Relaxed structures from a DFT study of the fcc Rh(111) / 12.4 N atoms per nm² / fcc Rh(111) junction

They can include metastable forms and reference structures, such as a clean host or a free molecule. Learned potentials proposed many of the starting structures, and made any amorphous part.

The stack (N7Rh90), relaxed in r2SCAN under constraints:
97
Lattice="8.0626 0 0 -4.0313 6.9825 0 0 0 34" pbc="T T F"
Rh 0 1.552 6.5
Rh 2.688 1.552 6.5
Rh 5.375 1.552 6.5
Rh -1.344 3.879 6.5
Rh 1.344 3.879 6.5
Rh 4.031 3.879 6.5
Rh -2.688 6.207 6.5
Rh 0 6.207 6.5
Rh 2.688 6.207 6.5
Rh 1.344 0.776 8.694
Rh 4.031 0.776 8.694
Rh 6.719 0.776 8.694
Rh 0 3.103 8.694
Rh 2.688 3.103 8.694
Rh 5.375 3.103 8.694
Rh -1.344 5.431 8.694
Rh 1.344 5.431 8.694
Rh 4.031 5.431 8.694
Rh -1.344 2.327 10.843
Rh 1.344 2.327 10.863
Rh 4.031 2.327 10.863
Rh -2.688 4.655 10.863
Rh 0 4.655 10.863
Rh 2.688 4.655 10.863
Rh -4.031 6.981 10.863
Rh -1.344 6.981 10.863
Rh 1.343 6.981 10.863
Rh 0.007 1.547 13.04
Rh 5.368 1.547 13.04
Rh 2.688 1.566 13.049
Rh -1.344 3.886 13.04
Rh -2.7 6.2 13.048
Rh 0.012 6.2 13.048
Rh 1.34 3.876 13.076
Rh 4.035 3.876 13.076
Rh 2.688 6.212 13.075
Rh 1.388 0.75 15.303
Rh 3.987 0.75 15.303
Rh 6.719 0.754 15.319
Rh 0.019 3.114 15.318
Rh 2.688 3.131 15.34
Rh 5.356 3.114 15.318
Rh 1.369 5.417 15.34
Rh 4.006 5.417 15.34
Rh -1.344 5.48 15.303
N 0.057 1.519 16.483
N 5.318 1.519 16.483
N -1.344 3.943 16.483
N 2.688 0 16.864
N 2.687 3.039 17.244
N 1.287 5.464 17.244
N 4.088 5.464 17.244
Rh 2.687 1.503 18.424
Rh -0.026 1.566 18.387
Rh 5.401 1.566 18.387
Rh -1.344 3.851 18.387
Rh 1.324 3.868 18.41
Rh 4.05 3.868 18.41
Rh -2.644 6.233 18.425
Rh -0.045 6.233 18.425
Rh 2.687 6.229 18.409
Rh 1.331 0.783 20.679
Rh 4.043 0.783 20.679
Rh 6.719 0.77 20.652
Rh 0.003 3.106 20.652
Rh 2.687 3.096 20.688
Rh 5.371 3.106 20.652
Rh -1.344 5.417 20.678
Rh 1.337 5.436 20.687
Rh 4.038 5.436 20.687
Rh 0 0.002 22.864
Rh 2.687 0.001 22.865
Rh 5.375 0.002 22.864
Rh -1.344 2.328 22.864
Rh 1.344 2.328 22.864
Rh 4.031 2.328 22.864
Rh -2.687 4.655 22.864
Rh -0.001 4.655 22.864
Rh 2.687 4.655 22.885
Rh 0 1.552 25.033
Rh 2.687 1.552 25.033
Rh 5.375 1.552 25.033
Rh -1.344 3.879 25.033
Rh 1.344 3.879 25.033
Rh 4.031 3.879 25.033
Rh -2.688 6.207 25.033
Rh 0 6.207 25.033
Rh 2.687 6.207 25.033
Rh 1.344 0.776 27.227
Rh 4.031 0.776 27.227
Rh 6.719 0.776 27.227
Rh 0 3.104 27.227
Rh 2.687 3.104 27.227
Rh 5.375 3.104 27.227
Rh -1.344 5.431 27.227
Rh 1.344 5.431 27.227
Rh 4.031 5.431 27.227

The stack (N7Rh90), relaxed in r2SCAN under constraints:
97
Lattice="8.0626 0 0 -4.0313 6.9825 0 0 0 34" pbc="T T F"
Rh 0 1.552 6.5
Rh 2.688 1.552 6.5
Rh 5.375 1.552 6.5
Rh -1.344 3.879 6.5
Rh 1.344 3.879 6.5
Rh 4.031 3.879 6.5
Rh -2.688 6.207 6.5
Rh 0 6.207 6.5
Rh 2.688 6.207 6.5
Rh 1.344 0.776 8.694
Rh 4.031 0.776 8.694
Rh 6.719 0.776 8.694
Rh 0 3.103 8.694
Rh 2.688 3.103 8.694
Rh 5.375 3.103 8.694
Rh -1.344 5.431 8.694
Rh 1.344 5.431 8.694
Rh 4.031 5.431 8.694
Rh 0 0 10.838
Rh 5.375 0 10.838
Rh 2.688 4.655 10.838
Rh 1.341 2.33 10.875
Rh 4.034 2.33 10.875
Rh 6.719 2.323 10.872
Rh 0.003 4.657 10.873
Rh 5.372 4.657 10.873
Rh -1.344 6.979 10.875
Rh -1.344 3.88 13.019
Rh 2.688 6.207 13.006
Rh 0.001 1.547 13.064
Rh 5.374 1.547 13.064
Rh 2.688 1.553 13.075
Rh 1.35 3.882 13.066
Rh 4.025 3.882 13.066
Rh -2.692 6.21 13.066
Rh 0.005 6.21 13.066
Rh 6.719 0.719 15.299
Rh 1.372 0.792 15.33
Rh 4.003 0.792 15.33
Rh 2.688 3.071 15.329
Rh 1.395 5.461 15.297
Rh 3.981 5.461 15.297
Rh 0.014 3.096 15.356
Rh 5.361 3.096 15.356
Rh -1.344 5.446 15.356
N 6.719 2.252 16.499
N 0.067 4.695 16.499
N 5.308 4.695 16.499
N 2.688 6.205 16.888
N 1.283 0.742 17.238
N 4.092 0.742 17.238
N 2.688 3.173 17.237
Rh 1.324 2.34 18.396
Rh 4.052 2.34 18.397
Rh -1.344 2.356 18.407
Rh -2.663 4.642 18.407
Rh -0.025 4.642 18.407
Rh 2.688 4.705 18.429
Rh -1.344 6.96 18.395
Rh 1.388 6.957 18.429
Rh 3.987 6.957 18.429
Rh 1.339 0.773 20.686
Rh 4.037 0.773 20.686
Rh 6.719 0.789 20.682
Rh 0.005 3.1 20.653
Rh 2.688 3.11 20.687
Rh 5.371 3.1 20.653
Rh -1.344 5.439 20.654
Rh 1.333 5.426 20.683
Rh 4.042 5.426 20.683
Rh 0 1.552 22.865
Rh 2.688 1.552 22.885
Rh 5.375 1.552 22.865
Rh -1.344 3.88 22.866
Rh 1.344 3.879 22.866
Rh 4.031 3.879 22.866
Rh -2.687 6.207 22.866
Rh 0 6.207 22.866
Rh 2.688 6.207 22.866
Rh 0 0.001 25.034
Rh 2.688 0.001 25.034
Rh 5.375 0.001 25.034
Rh -1.344 2.328 25.034
Rh 1.344 2.328 25.034
Rh 4.031 2.328 25.034
Rh -2.687 4.656 25.034
Rh 0 4.656 25.034
Rh 2.688 4.656 25.034
Rh 1.344 0.777 27.228
Rh 4.031 0.777 27.228
Rh 6.719 0.777 27.228
Rh 0 3.104 27.228
Rh 2.688 3.104 27.228
Rh 5.375 3.104 27.228
Rh -1.344 5.432 27.228
Rh 1.344 5.432 27.228
Rh 4.031 5.432 27.228

The stack (N7Rh90), relaxed in r2SCAN under constraints:
97
Lattice="8.0626 0 0 -4.0313 6.9825 0 0 0 34" pbc="T T F"
Rh 0 1.552 6.5
Rh 2.688 1.552 6.5
Rh 5.375 1.552 6.5
Rh -1.344 3.879 6.5
Rh 1.344 3.879 6.5
Rh 4.031 3.879 6.5
Rh -2.688 6.207 6.5
Rh 0 6.207 6.5
Rh 2.688 6.207 6.5
Rh 1.344 0.776 8.694
Rh 4.031 0.776 8.694
Rh 6.719 0.776 8.694
Rh 0 3.103 8.694
Rh 2.688 3.103 8.694
Rh 5.375 3.103 8.694
Rh -1.344 5.431 8.694
Rh 1.344 5.431 8.694
Rh 4.031 5.431 8.694
Rh 4.031 2.327 10.843
Rh -1.344 2.327 10.863
Rh 1.344 2.327 10.863
Rh 0 4.655 10.862
Rh 2.688 4.654 10.863
Rh 5.375 4.654 10.863
Rh -4.031 6.981 10.863
Rh -1.344 6.982 10.863
Rh 1.344 6.981 10.863
Rh 2.682 1.548 13.042
Rh 5.38 1.548 13.042
Rh 0 1.564 13.047
Rh 4.031 3.885 13.042
Rh -2.677 6.201 13.046
Rh 2.677 6.201 13.046
Rh -1.348 3.875 13.076
Rh 1.348 3.875 13.076
Rh 0 6.214 13.075
Rh 1.299 0.75 15.299
Rh 6.763 0.75 15.299
Rh 4.031 0.752 15.333
Rh 0 3.131 15.321
Rh 2.667 3.115 15.332
Rh 5.395 3.115 15.332
Rh -1.319 5.417 15.322
Rh 1.319 5.417 15.322
Rh 4.031 5.48 15.3
N 2.627 1.517 16.491
N 5.436 1.517 16.491
N 4.031 3.948 16.491
N -4.031 6.98 16.842
N 0 3.026 17.229
N -1.411 5.47 17.229
N 1.411 5.47 17.229
Rh 0 1.494 18.43
Rh 2.716 1.566 18.399
Rh 5.347 1.566 18.399
Rh 4.031 3.846 18.4
Rh -1.358 3.87 18.373
Rh 1.358 3.87 18.373
Rh -2.739 6.235 18.431
Rh 0 6.221 18.372
Rh 2.738 6.235 18.431
Rh 2.683 0.002 20.663
Rh 5.38 0.002 20.663
Rh 1.345 2.322 20.664
Rh 4.031 2.327 20.654
Rh 6.718 2.321 20.664
Rh 0 4.654 20.709
Rh 2.694 4.657 20.663
Rh 5.369 4.657 20.663
Rh -4.031 6.981 20.722
Rh 1.344 0.775 22.89
Rh 4.031 0.771 22.853
Rh 6.718 0.775 22.89
Rh 0 3.097 22.856
Rh 2.685 3.104 22.853
Rh 5.377 3.104 22.854
Rh -1.347 5.432 22.855
Rh 1.347 5.432 22.855
Rh 4.031 5.429 22.891
Rh 0 1.55 25.034
Rh 2.687 1.55 25.034
Rh 5.375 1.55 25.034
Rh -1.344 3.878 25.034
Rh 1.344 3.878 25.034
Rh 4.031 3.878 25.034
Rh -2.688 6.205 25.034
Rh 0 6.205 25.034
Rh 2.687 6.205 25.034
Rh 1.344 2.326 27.228
Rh 4.031 2.326 27.228
Rh 6.719 2.326 27.228
Rh 0 4.654 27.228
Rh 2.687 4.654 27.228
Rh 5.375 4.654 27.228
Rh -1.344 6.981 27.228
Rh 1.344 6.981 27.228
Rh 4.031 6.981 27.228

The stack (N7Rh90), relaxed in r2SCAN under constraints:
97
Lattice="8.0626 0 0 -4.0313 6.9825 0 0 0 34" pbc="T T F"
Rh 0 1.552 6.5
Rh 2.688 1.552 6.5
Rh 5.375 1.552 6.5
Rh -1.344 3.879 6.5
Rh 1.344 3.879 6.5
Rh 4.031 3.879 6.5
Rh -2.688 6.207 6.5
Rh 0 6.207 6.5
Rh 2.688 6.207 6.5
Rh 1.344 0.776 8.694
Rh 4.031 0.776 8.694
Rh 6.719 0.776 8.694
Rh 0 3.103 8.694
Rh 2.688 3.103 8.694
Rh 5.375 3.103 8.694
Rh -1.344 5.431 8.694
Rh 1.344 5.431 8.694
Rh 4.031 5.431 8.694
Rh 2.694 0.004 10.843
Rh 8.057 0.004 10.844
Rh 5.375 4.647 10.843
Rh -1.342 2.328 10.869
Rh 1.344 2.327 10.853
Rh 4.03 2.328 10.869
Rh -0.001 4.656 10.853
Rh 2.689 4.656 10.853
Rh 1.344 6.981 10.869
Rh 5.375 1.554 13.028
Rh -2.688 6.206 13.01
Rh 0.007 1.546 13.065
Rh 2.681 1.545 13.065
Rh -1.347 3.887 13.065
Rh 1.344 3.88 13.059
Rh 4.034 3.888 13.065
Rh -0.008 6.207 13.066
Rh 2.696 6.207 13.066
Rh 1.344 2.366 15.341
Rh 0.031 4.642 15.341
Rh 2.657 4.642 15.342
Rh -2.688 4.716 15.305
Rh -3.98 6.957 15.304
Rh -1.395 6.957 15.304
Rh -1.327 2.34 15.371
Rh 4.015 2.34 15.37
Rh 1.344 6.968 15.37
N 3.963 0.739 16.509
N 6.787 0.738 16.509
N 5.375 3.184 16.509
N -2.689 6.204 16.869
N 1.344 2.264 17.243
N -0.058 4.692 17.243
N 2.746 4.692 17.243
Rh 1.343 0.73 18.425
Rh 4.057 0.79 18.412
Rh 6.693 0.79 18.412
Rh -0.028 3.089 18.396
Rh 2.715 3.09 18.397
Rh 5.375 3.076 18.412
Rh -1.388 5.459 18.426
Rh 1.343 5.462 18.4
Rh 4.075 5.459 18.426
Rh 2.69 0.001 20.697
Rh 8.059 0.001 20.697
Rh -1.339 2.331 20.667
Rh 1.343 2.321 20.689
Rh 4.026 2.331 20.667
Rh -0.006 4.658 20.69
Rh 2.693 4.658 20.69
Rh 5.375 4.651 20.696
Rh 1.343 6.975 20.668
Rh 1.343 0.78 22.877
Rh 4.033 0.776 22.886
Rh 6.716 0.776 22.886
Rh -0.002 3.101 22.883
Rh 2.688 3.101 22.883
Rh 5.375 3.099 22.885
Rh -1.339 5.426 22.877
Rh 1.343 5.43 22.883
Rh 4.026 5.426 22.877
Rh 0 1.55 25.043
Rh 2.687 1.55 25.043
Rh 5.375 1.55 25.043
Rh -1.344 3.878 25.043
Rh 1.343 3.878 25.043
Rh 4.031 3.878 25.043
Rh -2.688 6.205 25.043
Rh 0 6.205 25.043
Rh 2.687 6.205 25.043
Rh 1.343 2.326 27.238
Rh 4.031 2.326 27.238
Rh 6.718 2.326 27.238
Rh 0 4.654 27.238
Rh 2.687 4.654 27.238
Rh 5.375 4.654 27.238
Rh -1.344 6.981 27.238
Rh 1.343 6.981 27.238
Rh 4.031 6.981 27.238

The stack (N7Rh90), relaxed in r2SCAN under constraints:
97
Lattice="8.0626 0 0 -4.0313 6.9825 0 0 0 34" pbc="T T F"
Rh 0 1.552 6.5
Rh 2.688 1.552 6.5
Rh 5.375 1.552 6.5
Rh -1.344 3.879 6.5
Rh 1.344 3.879 6.5
Rh 4.031 3.879 6.5
Rh -2.688 6.207 6.5
Rh 0 6.207 6.5
Rh 2.688 6.207 6.5
Rh 1.344 0.776 8.694
Rh 4.031 0.776 8.694
Rh 6.719 0.776 8.694
Rh 0 3.103 8.694
Rh 2.688 3.103 8.694
Rh 5.375 3.103 8.694
Rh -1.344 5.431 8.694
Rh 1.344 5.431 8.694
Rh 4.031 5.431 8.694
Rh 1.342 2.326 10.838
Rh -0.001 0.006 10.87
Rh -1.339 2.324 10.87
Rh 4.034 2.326 10.868
Rh -2.685 4.656 10.871
Rh 0.001 4.654 10.856
Rh 2.688 4.657 10.868
Rh -1.344 6.981 10.857
Rh 1.344 6.981 10.858
Rh 2.685 1.537 13.037
Rh 5.376 1.556 13.045
Rh 1.33 3.884 13.037
Rh -0.019 6.196 13.035
Rh 2.692 6.205 13.045
Rh 0.001 1.552 13.085
Rh -1.344 3.877 13.074
Rh 4.021 3.872 13.067
Rh -2.689 6.209 13.073
Rh 1.284 0.732 15.347
Rh 4.066 0.742 15.278
Rh 6.703 0.767 15.34
Rh -0.068 3.073 15.345
Rh 2.677 3.097 15.27
Rh 5.365 3.115 15.306
Rh -1.382 5.409 15.331
Rh 4.036 5.417 15.305
Rh 1.332 5.476 15.28
N 2.688 1.485 16.422
N 1.285 3.912 16.421
N 5.441 0.038 16.734
N 5.267 3.022 17.212
N -1.323 5.443 17.225
N 3.906 5.379 17.211
Rh -0.065 1.516 17.668
Rh 2.601 1.536 18.32
Rh 5.29 1.456 18.339
Rh -1.383 3.819 18.317
Rh 1.286 3.814 18.32
Rh -2.76 6.203 18.314
Rh 2.562 6.182 18.339
Rh 3.949 3.832 18.414
Rh -0.051 6.178 18.482
N -0.055 1.521 19.584
Rh 1.327 0.707 20.625
Rh 6.618 0.717 20.635
Rh -0.066 3.122 20.626
Rh 2.651 3.083 20.636
Rh 3.959 0.752 20.674
Rh 5.286 3.075 20.677
Rh -1.402 5.398 20.69
Rh 1.287 5.381 20.674
Rh 3.963 5.368 20.677
Rh 1.282 2.292 22.888
Rh 3.971 2.292 22.866
Rh 6.655 2.29 22.885
Rh -0.059 4.624 22.875
Rh 2.627 4.619 22.865
Rh 5.323 4.624 22.877
Rh -1.401 6.949 22.875
Rh 1.276 6.944 22.876
Rh 3.967 6.948 22.885
Rh -0.062 1.515 25.041
Rh 2.626 1.515 25.041
Rh 5.313 1.515 25.041
Rh -1.406 3.843 25.041
Rh 1.282 3.843 25.041
Rh 3.969 3.843 25.041
Rh -2.749 6.17 25.041
Rh -0.062 6.17 25.041
Rh 2.626 6.17 25.041
Rh 1.282 0.74 27.235
Rh 3.969 0.74 27.235
Rh 6.657 0.74 27.235
Rh -0.062 3.067 27.235
Rh 2.626 3.067 27.235
Rh 5.313 3.067 27.235
Rh -1.406 5.395 27.235
Rh 1.282 5.395 27.235
Rh 3.969 5.395 27.235

The stack (N7Rh90), relaxed in r2SCAN under constraints:
97
Lattice="8.0626 0 0 -4.0313 6.9825 0 0 0 34" pbc="T T F"
Rh 0 1.552 6.5
Rh 2.688 1.552 6.5
Rh 5.375 1.552 6.5
Rh -1.344 3.879 6.5
Rh 1.344 3.879 6.5
Rh 4.031 3.879 6.5
Rh -2.688 6.207 6.5
Rh 0 6.207 6.5
Rh 2.688 6.207 6.5
Rh 1.344 0.776 8.694
Rh 4.031 0.776 8.694
Rh 6.719 0.776 8.694
Rh 0 3.103 8.694
Rh 2.688 3.103 8.694
Rh 5.375 3.103 8.694
Rh -1.344 5.431 8.694
Rh 1.344 5.431 8.694
Rh 4.031 5.431 8.694
Rh 0 0 10.857
Rh 2.687 0 10.857
Rh 5.375 0.003 10.865
Rh 1.344 2.323 10.866
Rh 4.035 2.326 10.864
Rh 6.715 2.326 10.864
Rh -2.688 4.654 10.856
Rh -0.004 4.657 10.865
Rh 2.692 4.657 10.865
Rh 1.344 3.881 13.046
Rh -2.687 6.208 13.037
Rh 0 1.55 13.063
Rh 2.687 1.55 13.063
Rh 5.375 1.552 13.058
Rh -1.347 3.881 13.064
Rh 4.035 3.881 13.064
Rh -0.003 6.211 13.062
Rh 2.691 6.211 13.062
Rh 1.344 0.782 15.294
Rh 3.991 0.754 15.32
Rh 6.759 0.754 15.32
Rh 0.014 3.113 15.278
Rh 2.673 3.113 15.278
Rh 5.375 3.15 15.321
Rh -1.341 5.432 15.293
Rh 1.344 5.417 15.278
Rh 4.029 5.432 15.293
N 5.375 1.554 16.402
N 1.344 0.791 17.206
N -0.075 3.064 17.18
N 2.763 3.064 17.18
N -1.333 5.429 17.206
N 4.021 5.429 17.206
N 1.344 5.523 17.18
Rh 5.375 1.556 18.332
Rh 1.344 3.884 18.317
Rh -0.02 1.541 18.391
Rh 2.708 1.541 18.391
Rh -1.367 3.872 18.39
Rh 4.054 3.872 18.39
Rh -2.687 6.21 18.428
Rh -0.002 6.236 18.39
Rh 2.69 6.236 18.39
Rh 2.697 0.008 20.704
Rh 5.375 0.019 20.655
Rh 8.054 0.008 20.704
Rh 1.344 2.325 20.698
Rh 4.047 2.322 20.656
Rh 6.703 2.322 20.656
Rh 5.375 4.647 20.704
Rh -0.006 4.661 20.696
Rh 2.694 4.661 20.696
Rh 1.344 0.777 22.896
Rh 4.031 0.778 22.889
Rh 6.719 0.778 22.889
Rh -0.004 3.104 22.854
Rh 2.691 3.104 22.854
Rh 5.375 3.107 22.89
Rh -1.344 5.434 22.896
Rh 1.344 5.437 22.853
Rh 4.032 5.434 22.896
Rh 0 1.554 25.047
Rh 2.688 1.554 25.047
Rh 5.375 1.554 25.047
Rh -1.344 3.882 25.047
Rh 1.344 3.882 25.047
Rh 4.031 3.882 25.047
Rh -2.687 6.209 25.047
Rh 0 6.209 25.047
Rh 2.688 6.209 25.047
Rh 0 0.003 27.241
Rh 2.688 0.003 27.241
Rh 5.375 0.003 27.241
Rh -1.344 2.33 27.241
Rh 1.344 2.33 27.241
Rh 4.031 2.33 27.241
Rh -2.687 4.658 27.241
Rh 0 4.658 27.241
Rh 2.688 4.658 27.241

The stack (N7Rh90), relaxed in r2SCAN under constraints:
97
Lattice="8.0626 0 0 -4.0313 6.9825 0 0 0 34" pbc="T T F"
Rh 0 1.552 6.5
Rh 2.688 1.552 6.5
Rh 5.375 1.552 6.5
Rh -1.344 3.879 6.5
Rh 1.344 3.879 6.5
Rh 4.031 3.879 6.5
Rh -2.688 6.207 6.5
Rh 0 6.207 6.5
Rh 2.688 6.207 6.5
Rh 1.344 0.776 8.694
Rh 4.031 0.776 8.694
Rh 6.719 0.776 8.694
Rh 0 3.103 8.694
Rh 2.688 3.103 8.694
Rh 5.375 3.103 8.694
Rh -1.344 5.431 8.694
Rh 1.344 5.431 8.694
Rh 4.031 5.431 8.694
Rh 0.003 0.009 10.849
Rh 2.688 0.005 10.824
Rh 5.372 0.009 10.849
Rh 6.719 2.323 10.844
Rh 1.337 2.324 10.857
Rh 4.039 2.324 10.857
Rh -2.681 4.647 10.852
Rh -0.007 4.647 10.852
Rh 2.688 4.658 10.858
Rh -0.021 1.578 13.091
Rh 2.688 1.642 13.081
Rh 5.396 1.578 13.091
Rh -1.344 3.863 13.073
Rh 1.339 3.889 13.054
Rh 4.036 3.889 13.054
Rh -2.758 6.169 13.059
Rh 0.07 6.169 13.059
Rh 2.687 6.223 13.091
N -1.344 6.979 14.028
Rh -1.344 2.342 15.333
Rh 2.687 4.727 15.328
Rh -0.026 0.044 15.382
Rh 5.401 0.044 15.382
Rh 1.321 2.347 15.437
Rh 4.054 2.347 15.437
Rh -2.644 4.696 15.4
Rh -0.044 4.696 15.4
Rh -1.344 6.874 15.957
N 1.308 4 16.526
N 4.067 4 16.526
N 2.687 1.673 16.645
N -1.344 2.498 17.235
N 0.05 0.052 17.28
N 5.325 0.051 17.28
Rh -1.344 4.093 18.289
Rh 0.019 1.696 18.385
Rh 5.355 1.696 18.385
Rh 1.354 4.014 18.428
Rh 4.021 4.014 18.428
Rh 2.687 6.303 18.444
Rh 2.687 1.745 18.531
Rh -2.639 6.325 18.454
Rh -0.049 6.325 18.454
Rh 1.343 0.887 20.714
Rh 4.031 0.887 20.714
Rh 6.719 0.903 20.733
Rh -0.012 3.234 20.685
Rh 2.687 3.243 20.712
Rh 5.387 3.234 20.685
Rh -1.344 5.538 20.703
Rh 1.327 5.551 20.71
Rh 4.047 5.551 20.71
Rh 0.001 1.672 22.889
Rh 2.687 1.672 22.909
Rh 5.373 1.672 22.889
Rh -1.344 3.993 22.913
Rh 1.34 3.997 22.907
Rh 4.035 3.997 22.907
Rh -2.687 6.327 22.918
Rh -0.001 6.327 22.918
Rh 2.687 6.327 22.894
Rh 0 0.119 25.067
Rh 2.687 0.119 25.067
Rh 5.375 0.119 25.067
Rh -1.344 2.447 25.067
Rh 1.343 2.447 25.067
Rh 4.031 2.447 25.067
Rh -2.688 4.774 25.067
Rh 0 4.774 25.067
Rh 2.687 4.774 25.067
Rh 1.343 0.895 27.261
Rh 4.031 0.895 27.261
Rh 6.719 0.895 27.261
Rh 0 3.223 27.261
Rh 2.687 3.223 27.261
Rh 5.375 3.223 27.261
Rh -1.344 5.55 27.261
Rh 1.343 5.55 27.261
Rh 4.031 5.55 27.261

The stack (N7Rh90), relaxed in r2SCAN under constraints:
97
Lattice="8.0626 0 0 -4.0313 6.9825 0 0 0 34" pbc="T T F"
Rh 0 1.552 6.5
Rh 2.688 1.552 6.5
Rh 5.375 1.552 6.5
Rh -1.344 3.879 6.5
Rh 1.344 3.879 6.5
Rh 4.031 3.879 6.5
Rh -2.688 6.207 6.5
Rh 0 6.207 6.5
Rh 2.688 6.207 6.5
Rh 1.344 0.776 8.694
Rh 4.031 0.776 8.694
Rh 6.719 0.776 8.694
Rh 0 3.103 8.694
Rh 2.688 3.103 8.694
Rh 5.375 3.103 8.694
Rh -1.344 5.431 8.694
Rh 1.344 5.431 8.694
Rh 4.031 5.431 8.694
Rh 0.004 0.008 10.849
Rh 2.684 0.005 10.818
Rh 5.377 0.011 10.848
Rh 6.718 2.325 10.848
Rh -2.683 4.648 10.848
Rh 1.337 2.325 10.854
Rh 4.036 2.325 10.864
Rh -0.003 4.645 10.85
Rh 2.689 4.655 10.859
Rh 0.074 6.171 13.038
Rh -0.026 1.576 13.081
Rh 2.683 1.641 13.079
Rh 5.398 1.579 13.093
Rh -1.348 3.861 13.073
Rh 1.344 3.888 13.091
Rh 4.029 3.888 13.068
Rh -2.761 6.157 13.05
Rh 2.688 6.218 13.084
N -1.343 6.968 14.005
Rh 5.423 0.02 15.349
Rh -1.312 2.338 15.331
Rh -0.015 0.027 15.368
Rh 4.055 2.337 15.447
Rh 1.312 2.358 15.418
Rh 0.031 4.649 15.366
Rh -2.624 4.685 15.41
Rh 2.676 4.71 15.366
Rh -1.341 6.9 15.919
N 4.034 4.011 16.504
N 2.618 1.72 16.62
N -1.378 2.428 17.23
N 0.05 0.026 17.26
N 5.342 0.072 17.252
N 0.047 4.703 17.267
Rh -0.003 1.65 18.374
Rh 5.329 1.66 18.4
Rh -1.397 3.999 18.4
Rh 1.363 3.96 18.415
Rh 3.993 3.979 18.421
Rh -0.068 6.301 18.412
Rh 2.676 6.281 18.411
Rh 2.67 1.702 18.517
Rh -2.685 6.299 18.465
Rh 1.335 0.849 20.718
Rh 4.019 0.864 20.711
Rh 6.704 0.866 20.737
Rh -0.005 3.198 20.716
Rh 2.685 3.196 20.715
Rh 5.352 3.192 20.698
Rh -1.352 5.514 20.723
Rh 1.328 5.503 20.721
Rh 4.034 5.513 20.712
Rh -0.011 1.637 22.894
Rh 2.671 1.633 22.929
Rh 5.366 1.633 22.906
Rh -1.357 3.954 22.916
Rh 1.332 3.959 22.917
Rh 4.019 3.967 22.928
Rh -2.698 6.288 22.928
Rh -0.006 6.292 22.916
Rh 2.674 6.288 22.897
Rh -0.01 0.082 25.076
Rh 2.678 0.082 25.076
Rh 5.366 0.082 25.076
Rh -1.353 2.409 25.076
Rh 1.334 2.409 25.076
Rh 4.022 2.409 25.076
Rh -2.697 4.737 25.076
Rh -0.01 4.737 25.076
Rh 2.678 4.737 25.076
Rh 1.334 0.858 27.271
Rh 4.022 0.858 27.271
Rh 6.709 0.858 27.271
Rh -0.01 3.185 27.271
Rh 2.678 3.185 27.271
Rh 5.366 3.185 27.271
Rh -1.353 5.513 27.271
Rh 1.334 5.513 27.271
Rh 4.022 5.513 27.271

The stack (N7Rh90), relaxed in r2SCAN under constraints:
97
Lattice="8.0626 0 0 -4.0313 6.9825 0 0 0 34" pbc="T T F"
Rh 0 1.552 6.5
Rh 2.688 1.552 6.5
Rh 5.375 1.552 6.5
Rh -1.344 3.879 6.5
Rh 1.344 3.879 6.5
Rh 4.031 3.879 6.5
Rh -2.688 6.207 6.5
Rh 0 6.207 6.5
Rh 2.688 6.207 6.5
Rh 1.344 0.776 8.694
Rh 4.031 0.776 8.694
Rh 6.719 0.776 8.694
Rh 0 3.103 8.694
Rh 2.688 3.103 8.694
Rh 5.375 3.103 8.694
Rh -1.344 5.431 8.694
Rh 1.344 5.431 8.694
Rh 4.031 5.431 8.694
Rh 2.688 0 10.849
Rh 0.003 0.001 10.88
Rh 5.379 0 10.86
Rh -1.341 2.329 10.856
Rh 1.339 2.325 10.85
Rh 4.032 2.33 10.86
Rh -2.686 4.655 10.88
Rh -0.005 4.65 10.85
Rh 2.684 4.652 10.877
Rh 2.682 1.546 13.01
Rh 1.318 3.865 13.042
Rh -0.007 6.204 13.011
Rh -0.002 1.544 13.086
Rh 5.373 1.549 13.064
Rh -1.35 3.882 13.084
Rh 4.031 3.869 13.066
Rh -2.703 6.198 13.072
Rh 2.678 6.212 13.066
Rh 2.668 3.114 15.245
Rh 1.345 5.407 15.244
Rh 4.075 0.801 15.275
Rh 6.734 0.816 15.347
Rh -0.036 3.083 15.29
Rh 5.419 3.096 15.347
Rh 1.332 0.797 15.363
Rh -1.331 5.41 15.362
Rh 3.979 5.4 15.376
N 2.764 1.626 16.466
N -2.693 6.202 16.52
N 0.103 6.234 16.465
N 3.124 4.907 17.119
N 6.782 0.766 17.253
N 5.399 3.164 17.253
Rh 1.504 3.97 17.547
Rh 0.093 1.591 18.36
Rh 2.772 1.577 18.372
Rh 5.424 1.579 18.438
Rh -1.263 3.936 18.363
Rh -2.572 6.271 18.43
Rh 0.066 6.264 18.372
Rh 4.108 3.944 18.53
Rh 2.782 6.241 18.529
N 0.525 3.405 19.136
Rh 1.402 2.378 20.648
Rh 0.073 4.678 20.649
Rh 0.071 0.018 20.735
Rh 2.754 0.038 20.684
Rh 5.419 0.027 20.721
Rh 4.076 2.351 20.72
Rh -2.636 4.706 20.735
Rh -1.344 2.327 20.774
Rh 2.774 4.705 20.769
Rh 1.399 0.81 22.902
Rh 4.078 0.802 22.924
Rh 6.768 0.798 22.913
Rh 0.046 3.129 22.919
Rh 2.722 3.122 22.93
Rh 5.421 3.133 22.913
Rh 1.377 5.449 22.929
Rh -1.285 5.459 22.902
Rh 4.081 5.458 22.926
Rh 0.049 1.579 25.083
Rh 2.736 1.579 25.083
Rh 5.424 1.579 25.083
Rh -1.295 3.906 25.083
Rh 1.392 3.906 25.083
Rh 4.08 3.906 25.083
Rh -2.639 6.234 25.083
Rh 0.048 6.234 25.083
Rh 2.736 6.234 25.083
Rh 0.049 0.027 27.277
Rh 2.736 0.027 27.277
Rh 5.424 0.027 27.277
Rh -1.295 2.355 27.277
Rh 1.392 2.355 27.277
Rh 4.08 2.355 27.277
Rh -2.639 4.682 27.277
Rh 0.049 4.682 27.277
Rh 2.736 4.682 27.277
